Relaxed structures: Cs3Ag3P2

In Cs3Ag3P2, one Ag atom in 12 was replaced by Mg or Cd. All runs used one cell of 32 atoms, in which the atoms and the lattice relaxed.

Cs3Ag3P2 (R-3m), relaxed in r2SCAN+D4:
{"group": "R-3m", "cell": {"a": 6.349, "c": 21.532}, "sites": [["Ag", "9d", 0, 0.5, 0.5], ["Cs", "3a", 0, 0, 0], ["Cs", "6c", 0, 0, 0.407], ["P", "6c", 0, 0, 0.2418]]}

Mg substituting for Ag in Cs3Ag3P2 (R-3m), 1 in 12, relaxed in r2SCAN:
{"group": "C2/m", "cell": {"a": 16.065, "b": 12.964, "c": 10.391, "beta": 109.36}, "sites": [["Ag", "2a", 0, 0, 0], ["Ag", "4f", 0.25, 0.25, 0.5], ["Ag", "8j", 0.1212, 0.3756, 0.2424], ["Ag", "8j", 0.1229, 0.1256, 0.2505], ["Cs", "4h", 0, 0.2472, 0.5], ["Cs", "4i", 0.1586, 0, 0.5955], ["Cs", "4i", 0.1591, 0.5, 0.591], ["Cs", "4i", 0.2454, 0, 0.0063], ["Cs", "8j", 0.0959, 0.2445, 0.9032], ["Mg", "2b", 0, 0.5, 0], ["P", "4i", 0.0038, 0.5, 0.2378], ["P", "4i", 0.007, 0, 0.2395], ["P", "8j", 0.2383, 0.2514, 0.2595]]}

Mg substituting for Ag in Cs3Ag3P2 (R-3m), 1 in 12, relaxed in PBEsol:
{"group": "C2/m", "cell": {"a": 15.937, "b": 12.616, "c": 10.201, "beta": 109.21}, "sites": [["Ag", "2a", 0, 0, 0], ["Ag", "4f", 0.25, 0.25, 0.5], ["Ag", "8j", 0.1214, 0.3755, 0.2442], ["Ag", "8j", 0.1225, 0.1253, 0.2501], ["Cs", "4h", 0, 0.2484, 0.5], ["Cs", "4i", 0.158, 0, 0.5951], ["Cs", "4i", 0.1595, 0.5, 0.5919], ["Cs", "4i", 0.2457, 0, 0.0058], ["Cs", "8j", 0.0963, 0.2451, 0.9032], ["Mg", "2b", 0, 0.5, 0], ["P", "4i", 0.0036, 0.5, 0.2429], ["P", "4i", 0.0054, 0, 0.241], ["P", "8j", 0.2391, 0.2511, 0.2575]]}

Mg substituting for Ag in Cs3Ag3P2 (R-3m), 1 in 12, relaxed in r2SCAN+D4:
{"group": "C2/m", "cell": {"a": 16.074, "b": 12.822, "c": 10.324, "beta": 109.37}, "sites": [["Ag", "2a", 0, 0, 0], ["Ag", "4f", 0.25, 0.25, 0.5], ["Ag", "8j", 0.1214, 0.3758, 0.2425], ["Ag", "8j", 0.123, 0.1254, 0.2504], ["Cs", "4h", 0, 0.2475, 0.5], ["Cs", "4i", 0.1582, 0, 0.5955], ["Cs", "4i", 0.1588, 0.5, 0.5909], ["Cs", "4i", 0.2459, 0, 0.006], ["Cs", "8j", 0.0961, 0.2446, 0.9031], ["Mg", "2b", 0, 0.5, 0], ["P", "4i", 0.0033, 0.5, 0.2388], ["P", "4i", 0.0064, 0, 0.2407], ["P", "8j", 0.2389, 0.2514, 0.2583]]}

Mg substituting for Ag in Cs3Ag3P2 (R-3m), 1 in 12, relaxed in HSE06:
{"group": "C2/m", "cell": {"a": 15.953, "b": 13.23, "c": 10.485, "beta": 108.95}, "sites": [["Ag", "2b", 0, 0.5, 0], ["Ag", "4f", 0.25, 0.25, 0.5], ["Ag", "8j", 0.1209, 0.1245, 0.2417], ["Ag", "8j", 0.123, 0.3751, 0.2507], ["Cs", "4h", 0, 0.2545, 0.5], ["Cs", "4i", 0.1565, 0, 0.5902], ["Cs", "4i", 0.1582, 0.5, 0.597], ["Cs", "4i", 0.2467, 0.5, 0.0094], ["Cs", "8j", 0.0973, 0.2559, 0.9036], ["Mg", "2a", 0, 0, 0], ["P", "4i", 0.004, 0, 0.2358], ["P", "4i", 0.007, 0.5, 0.2378], ["P", "8j", 0.2374, 0.2491, 0.261]]}

Cd substituting for Ag in Cs3Ag3P2 (R-3m), 1 in 12, relaxed in r2SCAN:
{"group": "C2/m", "cell": {"a": 16.064, "b": 12.949, "c": 10.368, "beta": 108.66}, "sites": [["Ag", "2b", 0, 0.5, 0], ["Ag", "4f", 0.25, 0.25, 0.5], ["Ag", "8j", 0.1238, 0.3754, 0.2504], ["Ag", "8j", 0.1246, 0.1269, 0.2486], ["Cd", "2a", 0, 0, 0], ["Cs", "4h", 0, 0.2544, 0.5], ["Cs", "4i", 0.1581, 0, 0.5929], ["Cs", "4i", 0.1584, 0.5, 0.5942], ["Cs", "4i", 0.2465, 0.5, 0.0034], ["Cs", "8j", 0.0943, 0.254, 0.9048], ["P", "4i", 0.0072, 0.5, 0.24], ["P", "4i", 0.0087, 0, 0.2412], ["P", "8j", 0.2406, 0.2511, 0.2598]]}

Cd substituting for Ag in Cs3Ag3P2 (R-3m), 1 in 12, relaxed in PBEsol:
{"group": "C2/m", "cell": {"a": 15.865, "b": 12.661, "c": 10.199, "beta": 108.87}, "sites": [["Ag", "2a", 0, 0, 0], ["Ag", "4f", 0.25, 0.25, 0.5], ["Ag", "8j", 0.1238, 0.1246, 0.2502], ["Ag", "8j", 0.1247, 0.3733, 0.2495], ["Cd", "2b", 0, 0.5, 0], ["Cs", "4h", 0, 0.2461, 0.5], ["Cs", "4i", 0.1582, 0, 0.5945], ["Cs", "4i", 0.1585, 0.5, 0.5937], ["Cs", "4i", 0.2465, 0, 0.003], ["Cs", "8j", 0.0943, 0.2462, 0.9045], ["P", "4i", 0.0059, 0, 0.241], ["P", "4i", 0.0076, 0.5, 0.2437], ["P", "8j", 0.2418, 0.249, 0.2585]]}

Cd substituting for Ag in Cs3Ag3P2 (R-3m), 1 in 12, relaxed in r2SCAN+D4:
{"group": "C2/m", "cell": {"a": 16.045, "b": 12.829, "c": 10.318, "beta": 108.85}, "sites": [["Ag", "2a", 0, 0, 0], ["Ag", "4f", 0.25, 0.25, 0.5], ["Ag", "8j", 0.1239, 0.1246, 0.2503], ["Ag", "8j", 0.1246, 0.3732, 0.2487], ["Cd", "2b", 0, 0.5, 0], ["Cs", "4h", 0, 0.2459, 0.5], ["Cs", "4i", 0.1581, 0.5, 0.5932], ["Cs", "4i", 0.1583, 0, 0.5946], ["Cs", "4i", 0.2468, 0, 0.0033], ["Cs", "8j", 0.0945, 0.246, 0.9044], ["P", "4i", 0.0066, 0, 0.2407], ["P", "4i", 0.0078, 0.5, 0.2419], ["P", "8j", 0.2412, 0.2491, 0.259]]}

Cd substituting for Ag in Cs3Ag3P2 (R-3m), 1 in 12, relaxed in HSE06:
{"group": "C2/m", "cell": {"a": 15.965, "b": 13.21, "c": 10.464, "beta": 108.22}, "sites": [["Ag", "2b", 0, 0.5, 0], ["Ag", "4f", 0.25, 0.25, 0.5], ["Ag", "8j", 0.1237, 0.3763, 0.2506], ["Ag", "8j", 0.1245, 0.1278, 0.2481], ["Cd", "2a", 0, 0, 0], ["Cs", "4h", 0, 0.2561, 0.5], ["Cs", "4i", 0.1555, 0, 0.5929], ["Cs", "4i", 0.1584, 0.5, 0.5952], ["Cs", "4i", 0.247, 0.5, 0.0053], ["Cs", "8j", 0.0958, 0.2546, 0.9044], ["P", "4i", 0.0069, 0.5, 0.238], ["P", "4i", 0.01, 0, 0.2393], ["P", "8j", 0.2399, 0.2523, 0.2615]]}
